Relaxed structures from a DFT study of the reaction Al-N + H2O → Al-OH + H-N of one molecule with one Al-N bond in amorphous Al3O3N

They can include metastable forms, forms that only their symmetry keeps from distorting, and reference structures, such as a clean host or a free molecule. Many lattices were held, and may come from another functional. Learned potentials proposed many of the starting structures, and made any amorphous part.

A cell of the film with the gas or its products, at a minimum along the reaction's path (48 Al, 2 H, 16 N and 49 O atoms), relaxed in r2SCAN+rVV10:
115
Lattice="10.8523 -0.1464 0.0521 -0.1467 10.4098 0.0056 0.0527 0.005 10.5906" pbc="T T T"
Al 4.7 2.725 0.108
O 4.15 1.061 0.321
N 0.307 4.327 0.292
O 9.273 2.15 0.421
Al 2.514 0.389 0.511
O 5.557 9.504 0.65
Al 2.053 4.563 0.885
N 4.873 6.581 0.882
Al 3.212 7.507 0.907
N 1.078 1.359 1.008
Al 0.689 7.19 1.275
O 7.775 8.151 1.314
N 9.883 6.201 1.407
Al 10.699 -0.138 1.525
O 7.176 1.67 1.74
O 5.131 3.423 1.683
N 3.012 9.332 1.701
N 2.147 6.241 1.882
Al 6.251 7.374 1.851
Al 4.981 5.167 2.1
Al 8.891 2.115 2.184
Al 10.257 4.45 2.196
Al 9.248 7.687 2.228
N 0.105 8.751 2.162
Al 4.763 9.838 2.242
O 8.515 3.897 2.341
O 9.27 0.273 2.432
O 2.243 3.674 2.426
Al 1.28 2.249 2.629
O 6.609 5.814 2.594
Al 5.95 2.282 2.843
O 10.476 2.628 2.812
Al 1.678 9.39 3.043
O 5.581 8.46 3.109
O 5.274 0.723 3.434
O 1.613 0.777 3.489
Al 7.551 4.695 3.559
O 4.01 5.213 3.572
Al 2.129 5.314 3.59
O 0.316 4.948 3.698
O 8.577 8.077 3.851
Al 8.691 9.834 3.937
N 6.257 3.482 4.253
O 7.737 0.574 4.645
O 8.852 5.333 4.585
Al 4.56 4.074 4.803
Al 5.65 7.939 4.794
N 1.674 9.103 4.808
Al 0.969 0.449 5.119
O 3.426 2.842 5.09
O 8.744 2.916 5.055
Al 10.163 4.046 5.076
O 6.729 6.633 5.147
O 9.972 10.225 5.051
Al 5.929 0.443 5.259
Al 8.602 6.913 5.279
O 0.232 2.233 5.448
O 4.035 7.791 5.386
Al 9.315 1.335 5.52
N 2.003 5.971 5.465
Al 1.122 7.625 5.739
Al 7.173 3.084 5.857
Al 3.135 9.245 5.923
O 6.128 9.217 5.886
O 4.169 0.373 5.97
O 10.226 7.422 6.021
O 4.783 5.072 6.236
O 6.426 1.632 6.538
Al 3.17 1.946 6.546
Al 3.606 6.415 6.474
Al 6.393 5.823 6.741
O 1.762 0.736 6.759
Al 1.435 4.955 6.937
N 10.493 4.263 6.966
O 8.217 6.566 7.071
N 7.304 4.256 7.218
O 9.341 1.421 7.267
Al 0.223 2.548 7.299
N 2.113 8.381 7.308
O 2.019 3.301 7.377
O 8.156 9.019 7.446
O 5.398 7.131 7.558
Al 9.519 7.798 7.653
Al 6.388 8.718 7.683
Al 9.006 5.066 7.759
O 4.226 2.457 7.971
Al 5.719 1.503 8.148
N 2.756 5.74 8.104
O 10.492 9.329 8.114
Al 1.392 9.932 8.057
Al 9.104 -0.015 8.223
O 5.371 10.144 8.436
Al 3.55 4.109 8.527
O 10.05 6.513 8.832
Al 2.406 7.383 8.813
O 0.354 1.751 8.922
Al 6.868 4.064 8.99
O 5.349 4.993 9.139
O 6.705 7.881 9.4
O 2.527 10.197 9.433
O 8.481 4.655 9.518
Al 5.304 6.762 9.533
O 3.932 8.009 9.648
N 6.333 2.44 9.662
N 8.172 0.058 9.753
H 10.887 0.226 9.798
H 10.423 9.067 9.838
Al 4.355 9.796 9.845
O 3.291 3.762 10.309
Al 9.902 5.452 10.29
O 1.607 7.54 10.363
O 10.675 9.816 10.41
Al 0.147 2.545 10.463
Al 7.222 9.11 10.524
Al 7.708 1.576 10.567

A cell of the film with the gas or its products, at a minimum along the reaction's path (48 Al, 2 H, 16 N and 49 O atoms), relaxed in r2SCAN+rVV10:
115
Lattice="10.8523 -0.1464 0.0521 -0.1467 10.4098 0.0056 0.0527 0.005 10.5906" pbc="T T T"
Al 4.695 2.712 0.1
N 0.309 4.232 0.248
O 4.139 1.054 0.361
O 9.246 2.162 0.359
Al 2.523 0.337 0.544
O 5.581 9.507 0.663
Al 2.054 4.488 0.836
N 0.971 1.165 0.918
N 4.909 6.569 0.895
Al 3.253 7.485 0.939
O 7.786 8.092 1.334
N 9.908 6.121 1.424
Al 0.713 7.094 1.375
Al 10.472 10.063 1.378
O 7.168 1.641 1.723
O 5.144 3.408 1.672
N 3.032 9.294 1.722
N 2.197 6.155 1.838
Al 6.275 7.339 1.89
Al 8.896 2.046 2.129
Al 4.995 5.143 2.097
Al 10.267 4.356 2.167
O 9.26 0.185 2.344
O 2.242 3.557 2.336
O 8.522 3.836 2.346
Al 9.26 7.612 2.251
N 0.141 8.662 2.259
Al 4.783 9.819 2.257
Al 1.243 2.152 2.514
O 6.622 5.775 2.62
Al 5.96 2.271 2.841
O 10.467 2.547 2.764
O 5.585 8.436 3.128
Al 1.684 9.386 3.062
O 5.296 0.708 3.443
O 1.684 0.781 3.456
Al 7.589 4.656 3.567
O 4.005 5.185 3.562
Al 2.142 5.265 3.583
O 0.347 4.869 3.666
O 8.579 8.068 3.859
Al 8.728 9.826 3.905
N 6.269 3.468 4.26
O 7.773 0.578 4.613
O 8.885 5.354 4.573
Al 4.585 4.078 4.805
Al 5.648 7.95 4.825
N 1.699 9.145 4.829
O 3.441 2.853 5.049
O 10.008 10.261 5.008
Al 1.006 0.492 5.079
O 8.752 2.939 5.051
Al 10.186 4.046 5.075
O 6.723 6.636 5.165
Al 5.961 0.444 5.254
Al 8.602 6.923 5.293
O 0.24 2.271 5.419
O 4.035 7.838 5.442
Al 9.329 1.35 5.498
N 1.991 6.018 5.455
Al 1.118 7.69 5.767
Al 7.19 3.084 5.865
O 6.163 9.227 5.896
O 4.209 0.399 5.99
O 10.219 7.473 6.05
Al 3.122 9.298 5.984
O 4.769 5.082 6.245
O 6.466 1.621 6.542
Al 3.202 1.979 6.511
Al 3.601 6.434 6.476
O 1.798 0.795 6.71
Al 6.388 5.831 6.757
Al 1.429 5.016 6.938
N 10.503 4.286 6.958
O 8.215 6.585 7.085
O 9.342 1.458 7.25
N 7.307 4.267 7.215
Al 0.269 2.591 7.253
O 2.065 3.374 7.331
N 2.046 8.489 7.359
O 8.167 9.049 7.476
O 5.399 7.143 7.574
Al 9.513 7.816 7.684
Al 6.402 8.725 7.697
Al 9.013 5.082 7.762
O 4.236 2.475 7.94
Al 5.704 1.497 8.125
N 2.745 5.8 8.115
Al 1.343 10.133 8.114
Al 9.092 0.049 8.235
O 10.471 9.413 8.188
Al 3.552 4.137 8.487
O 5.372 10.142 8.452
O 0.48 1.724 8.806
O 10.063 6.492 8.822
Al 2.368 7.45 8.824
Al 6.869 4.06 8.985
O 5.355 5.001 9.126
O 6.703 7.889 9.411
O 8.479 4.653 9.513
Al 5.306 6.764 9.54
O 2.531 10.184 9.468
N 6.319 2.428 9.643
H 10.271 9.29 9.553
O 3.905 7.996 9.697
N 8.219 0.042 9.798
Al 4.373 9.787 9.872
O 3.305 3.744 10.262
Al 9.925 5.409 10.284
Al 0.128 2.42 10.364
O 1.52 7.579 10.393
H 0.337 8.535 10.383
O 10.369 8.999 10.527
Al 7.682 1.564 10.551
Al 7.259 9.084 10.555

A cell of the film with the gas or its products, at a minimum along the reaction's path (48 Al, 2 H, 16 N and 49 O atoms), relaxed in r2SCAN+rVV10:
115
Lattice="10.8523 -0.1464 0.0521 -0.1467 10.4098 0.0056 0.0527 0.005 10.5906" pbc="T T T"
Al 4.69 2.643 0.085
N 0.325 4.391 0.194
Al 2.358 0.322 0.325
O 4.128 0.988 0.332
O 9.321 2.2 0.406
O 5.567 9.479 0.637
Al 2.052 4.564 0.842
N 1.326 1.731 0.894
N 4.802 6.553 0.865
Al 3.153 7.523 0.9
Al 9.829 9.861 0.929
Al 0.575 7.133 1.225
H 0.569 1.145 1.271
N 9.786 6.098 1.387
O 7.716 8.08 1.357
O 5.139 3.384 1.645
N 2.894 9.329 1.627
O 7.218 1.661 1.742
N 2.076 6.274 1.833
Al 6.148 7.368 1.853
Al 4.957 5.127 2.069
N 10.706 8.538 2.084
Al 8.952 2.097 2.198
Al 10.249 4.417 2.168
Al 4.65 9.866 2.187
Al 9.135 7.513 2.299
O 9.328 0.281 2.361
O 8.518 3.852 2.398
O 2.275 3.794 2.453
O 6.586 5.8 2.544
Al 1.374 2.342 2.656
Al 5.967 2.264 2.828
O 10.542 2.643 2.762
Al 1.456 9.425 2.904
O 5.477 8.465 3.086
O 5.258 0.715 3.389
O 1.532 0.795 3.411
Al 7.512 4.701 3.544
O 4.008 5.26 3.554
Al 2.105 5.375 3.561
O 0.271 4.978 3.683
O 8.494 8.076 3.875
Al 8.729 9.836 3.86
N 6.229 3.491 4.232
O 7.736 0.566 4.564
O 8.794 5.368 4.585
N 1.591 9.086 4.69
Al 4.525 4.09 4.777
Al 5.618 7.943 4.773
O 3.408 2.824 5.032
Al 0.922 0.445 5.067
O 8.745 2.901 5.066
Al 10.094 4.115 5.055
O 6.651 6.593 5.118
O 9.928 10.199 5.063
Al 5.961 0.401 5.218
Al 8.526 6.944 5.304
N 1.975 5.996 5.437
O 4.012 7.842 5.381
O 0.189 2.163 5.492
Al 9.245 1.287 5.579
Al 1.061 7.641 5.701
Al 7.157 3.097 5.826
Al 3.049 9.287 5.848
O 4.222 0.337 5.937
O 6.227 9.173 5.876
O 10.163 7.437 6.043
O 4.709 5.071 6.234
O 6.425 1.628 6.476
Al 3.175 1.93 6.497
Al 3.562 6.47 6.462
O 1.846 0.654 6.655
Al 6.319 5.817 6.727
N 10.464 4.314 6.926
Al 1.43 4.969 6.903
O 8.117 6.666 7.08
N 7.284 4.282 7.182
N 2.085 8.363 7.248
O 9.205 1.409 7.328
Al 0.163 2.63 7.254
O 2.011 3.302 7.324
O 5.351 7.129 7.561
Al 8.967 5.138 7.739
Al 9.51 7.869 7.698
Al 6.443 8.677 7.675
O 8.183 9.139 7.707
O 4.239 2.447 7.932
Al 1.409 9.953 8.038
Al 5.723 1.472 8.079
N 2.735 5.736 8.097
O 10.565 9.322 8.142
Al 9.362 0.044 8.432
Al 3.549 4.101 8.496
O 5.529 10.128 8.486
O 0.271 1.798 8.811
O 9.968 6.497 8.803
Al 2.368 7.385 8.77
Al 6.87 4.004 8.955
O 5.35 4.941 9.126
O 2.698 10.267 9.236
O 6.68 7.821 9.409
O 8.46 4.611 9.48
Al 5.25 6.725 9.521
N 6.4 2.324 9.626
O 3.88 8.001 9.649
Al 4.383 9.803 9.823
N 8.488 10.263 10.209
Al 0.171 2.629 10.33
O 3.303 3.73 10.283
Al 9.853 5.424 10.254
O 1.479 7.572 10.29
H 0.753 9.016 10.317
Al 7.218 9.008 10.539
O 0.544 9.979 10.48
Al 7.779 1.521 10.619

A cell of the film after the reaction (48 Al, 2 H, 16 N and 49 O atoms), relaxed in r2SCAN+rVV10:
115
Lattice="10.8523 -0.1464 0.0521 -0.1467 10.4098 0.0056 0.0527 0.005 10.5906" pbc="T T T"
Al 7.717 1.515 0.038
Al 4.74 2.627 0.11
N 0.339 4.417 0.196
O 4.157 0.969 0.271
H 2.337 2.508 0.348
Al 2.334 0.272 0.356
O 9.304 2.2 0.417
N 1.602 1.909 0.726
O 5.551 9.451 0.656
Al 2.05 4.648 0.879
N 4.778 6.541 0.866
Al 3.12 7.511 0.892
Al 9.788 9.901 1.001
Al 0.569 7.181 1.194
N 9.792 6.109 1.391
O 7.701 8.075 1.376
N 2.881 9.33 1.628
O 7.197 1.675 1.745
O 5.133 3.365 1.678
N 2.042 6.311 1.904
Al 6.128 7.359 1.856
Al 4.939 5.115 2.083
N 10.687 8.565 2.063
Al 8.937 2.103 2.208
Al 10.255 4.423 2.174
Al 4.643 9.844 2.203
Al 9.132 7.517 2.298
O 9.253 0.289 2.414
O 8.527 3.856 2.429
Al 1.379 2.296 2.523
O 2.249 3.804 2.467
O 6.571 5.789 2.545
O 10.568 2.619 2.64
Al 5.959 2.253 2.858
Al 1.43 9.406 2.892
O 5.467 8.45 3.099
O 1.478 0.776 3.345
O 5.246 0.7 3.403
Al 7.502 4.705 3.562
O 4.001 5.242 3.573
Al 2.083 5.348 3.586
O 0.245 4.938 3.704
O 8.496 8.057 3.885
Al 8.689 9.819 3.895
N 6.228 3.485 4.249
O 7.71 0.551 4.61
O 8.784 5.354 4.615
N 1.583 9.074 4.678
Al 4.523 4.077 4.797
Al 5.616 7.927 4.783
Al 0.908 0.444 5.038
O 3.421 2.806 5.067
O 8.74 2.879 5.06
Al 10.081 4.101 5.082
O 6.655 6.583 5.126
O 9.914 10.174 5.072
Al 5.937 0.395 5.247
Al 8.531 6.935 5.319
N 1.96 5.955 5.449
O 4.004 7.814 5.368
O 0.167 2.136 5.488
Al 9.24 1.268 5.581
Al 1.06 7.608 5.683
Al 7.158 3.086 5.834
Al 3.049 9.265 5.823
O 6.209 9.162 5.888
O 4.206 0.319 5.962
O 10.168 7.436 6.056
O 4.716 5.063 6.253
O 6.405 1.632 6.496
Al 3.127 1.939 6.537
Al 3.541 6.449 6.451
O 1.823 0.611 6.652
Al 6.329 5.814 6.739
N 10.454 4.288 6.946
Al 1.435 4.906 6.921
O 8.127 6.66 7.094
N 7.297 4.276 7.185
N 2.103 8.297 7.223
O 9.206 1.397 7.332
Al 0.134 2.586 7.272
O 1.932 3.219 7.309
O 5.372 7.131 7.567
Al 8.981 5.135 7.746
Al 9.522 7.863 7.714
Al 6.439 8.678 7.682
O 8.186 9.129 7.696
O 4.228 2.479 7.959
Al 1.434 9.85 7.987
Al 5.704 1.482 8.095
N 2.752 5.699 8.089
O 10.57 9.325 8.195
Al 9.324 0.028 8.435
Al 3.7 4.176 8.548
O 5.524 10.135 8.493
O 9.991 6.495 8.806
Al 2.396 7.353 8.776
O 0.2 1.771 8.878
Al 6.905 4.003 8.957
O 5.394 4.965 9.112
O 2.633 10.209 9.255
O 6.703 7.825 9.418
O 8.477 4.618 9.49
Al 5.271 6.748 9.527
N 6.411 2.339 9.63
O 3.914 8.008 9.618
H 0.444 0.492 9.84
Al 4.368 9.8 9.821
N 8.46 10.268 10.22
O 3.396 3.819 10.327
Al 9.868 5.436 10.259
O 1.582 7.49 10.316
Al 0.162 2.651 10.403
Al 7.206 9.009 10.564
O 0.433 10.238 10.577
